Relaxed point defects in CaRh2P (Cmcm)

Each is one defect in a periodic cell, named by the atoms that it adds and removes. Nearby atoms may have rearranged, and its site needn't be the most stable one. Unless it was free, the lattice is the bulk crystal's, which may come from another functional.

One interstitial He atom (Ca12HeP12Rh24), relaxed in r2SCAN with the lattice free:
49
Lattice="4.0334 0.0157 7.8787 -6.051 -8.7019 -11.8348 8.0665 -0.0145 -7.8785" pbc="T T T"
Ca 1.987 -7.018 -14.764
Rh -0.003 -7.899 -12.792
Rh 4.036 -7.885 -12.829
P 4.024 -5.677 -12.807
Ca -2.021 -7.038 -10.819
Ca 2.029 -7.029 -10.841
Ca 6.039 -7.016 -10.84
Rh 4.027 -4.377 -10.833
P 6.031 -3.059 -10.828
Rh -4.136 -7.871 -8.88
Rh 0.1 -7.869 -8.867
Rh 4.035 -7.883 -8.873
P 0.014 -5.672 -8.863
P 4.032 -5.674 -8.859
Rh 2.021 -4.357 -8.86
Rh 6.043 -4.358 -8.861
Ca 2.044 -7.002 -6.878
Ca -2.015 -6.875 -6.857
Rh 0.003 -4.362 -6.892
Rh 4.034 -4.357 -6.89
Rh 8.061 -4.346 -6.895
P 2.026 -3.052 -6.887
P 6.045 -3.041 -6.898
Rh 6.051 -0.831 -6.902
Rh -0.001 -7.873 -4.931
P 0.005 -5.663 -4.911
P 4.036 -5.674 -4.917
Rh 2.021 -4.365 -4.92
Rh 6.047 -4.358 -4.924
Rh -2.02 -4.35 -4.922
Ca 4.064 -1.712 -4.93
Ca 8.037 -1.713 -4.938
Rh 4.039 -4.36 -2.953
Rh -0.001 -4.337 -2.951
P 2.033 -3.044 -2.954
P 6.049 -3.042 -2.955
Rh 9.949 -0.85 -2.94
Rh 2.15 -0.849 -2.929
Rh 6.05 -0.832 -2.942
P -0.014 -5.656 -0.984
Rh 2.017 -4.356 -0.985
Ca 0.003 -1.681 -0.991
Ca 4.051 -1.699 -0.969
Ca 8.047 -1.69 -0.97
P 2.011 -3.034 0.976
Rh 2.016 -0.824 0.996
Rh 6.048 -0.826 1.017
Ca 4.03 -1.797 2.911
He 4.033 -0.051 4.079
